Relaxed structures: ZrC on ZnS(001)

The contact is strained to fit the semiconductor's face, in one or more orientations, and the learned potential PET-MAD chose the terminations. DFT then relaxed each cell, with the semiconductor's middle held.

A periodic cell with two interfaces (C25S37Zn32Zr31), relaxed in r2SCAN:
125
Lattice="7.6198 0 0 0 7.6198 0 1.8005 1.9482 38.1561" pbc="T T T"
S 3.81 1.905 0.673
S 7.62 1.905 0.673
S 3.81 5.715 0.673
S 7.62 5.715 0.673
Zn 1.905 1.905 2.021
Zn 5.715 1.905 2.021
Zn 1.905 5.715 2.021
Zn 5.715 5.715 2.021
S 1.905 3.81 3.367
S 5.715 3.81 3.367
S 1.905 7.62 3.367
S 5.715 7.62 3.367
Zn 3.81 3.81 4.715
Zn 7.62 3.81 4.715
Zn 3.81 7.62 4.715
Zn 7.62 7.62 4.715
S 7.59 1.905 6.028
S 3.842 5.712 6.044
S 7.588 5.717 6.048
S 3.836 1.906 6.053
Zn 1.889 2.057 7.351
Zn 1.919 5.6 7.353
Zn 5.734 2.021 7.466
Zn 5.706 5.568 7.484
S 2.053 7.653 8.575
S 1.655 3.828 8.745
S 5.79 7.613 8.797
S 5.706 3.781 8.905
Zn 7.813 7.379 9.724
Zn 3.625 3.836 9.872
Zn 3.854 7.699 10.111
S 3.549 5.752 11.195
S 3.388 1.938 11.38
S 7.916 6.304 11.976
S 7.11 1.901 13.168
S 5.592 4.822 13.461
Zr 1.932 1.118 13.647
C 1.052 6.519 13.631
Zr 4.594 2.5 13.659
Zr 8.104 4.241 13.723
Zr 3.249 5.733 13.689
C 2.501 3.46 13.804
Zr 6.23 7.221 13.76
C 4.072 7.915 13.824
C 1.742 1.111 15.939
C 7.862 4.161 15.948
C 4.826 2.649 15.963
C 3.304 5.692 16.021
Zr 0.985 6.498 16.027
C 6.347 7.221 15.971
Zr 7.101 1.895 16.105
Zr 2.539 3.419 16.057
Zr 5.562 4.888 16.113
Zr 4.04 7.952 16.073
C 7.1 1.885 18.322
C 0.994 6.456 18.334
Zr 1.769 1.127 18.368
Zr 4.806 2.635 18.386
C 2.523 3.403 18.362
Zr 7.87 4.181 18.374
C 5.582 4.932 18.356
Zr 3.281 5.697 18.372
Zr 6.343 7.211 18.379
C 4.045 7.982 18.362
C 1.759 1.123 20.675
Zr 7.097 1.886 20.686
C 4.817 2.648 20.692
Zr 2.531 3.409 20.681
C 7.86 4.175 20.706
Zr 5.576 4.923 20.691
C 3.289 5.693 20.698
Zr 1.001 6.466 20.678
C 6.338 7.214 20.706
Zr 4.047 7.981 20.686
Zr 3.304 5.69 22.942
Zr 4.836 2.624 22.985
C 2.522 3.407 23.044
Zr 7.864 4.175 22.954
Zr 6.31 7.218 22.953
C 4.065 7.973 23.037
Zr 1.754 8.78 22.96
C 7.094 1.891 23.065
C 5.576 4.912 23.117
C 8.613 6.47 23.075
Zr 8.661 6.659 25.223
Zr 7.128 1.872 25.298
Zr 2.622 3.262 25.266
Zr 5.522 4.719 25.347
Zr 3.931 8.121 25.269
C 1.732 8.763 25.32
C 4.833 2.603 25.522
S 3.262 5.688 25.623
S 7.927 4.215 25.795
S 6.294 7.167 25.77
Zn 1.942 1.76 27.439
Zr 4.792 2.318 27.876
S 3.685 7.719 27.945
S 7.306 1.852 28.333
Zn 4.289 5.03 28.638
Zn 8.302 8.008 30.065
Zn 3.115 8.192 30.298
S 4.447 2.482 30.435
Zn 7.288 3.204 30.391
S 7.524 5.627 30.62
S 3.731 5.977 30.793
Zn 8.812 1.927 32.13
Zn 1.775 5.708 32.075
Zn 5.656 5.753 32.079
Zn 5.964 1.946 32.168
S 1.801 3.853 33.442
S 5.61 3.853 33.442
S 1.801 7.663 33.442
S 5.61 7.663 33.442
Zn 3.705 3.853 34.789
Zn 7.515 3.853 34.789
Zn 3.705 7.663 34.789
Zn 7.515 7.663 34.789
S 3.705 1.948 36.136
S 7.515 1.948 36.136
S 3.705 5.758 36.136
S 7.515 5.758 36.136
Zn 1.801 1.948 37.483
Zn 5.61 1.948 37.483
Zn 1.801 5.758 37.483
Zn 5.61 5.758 37.483
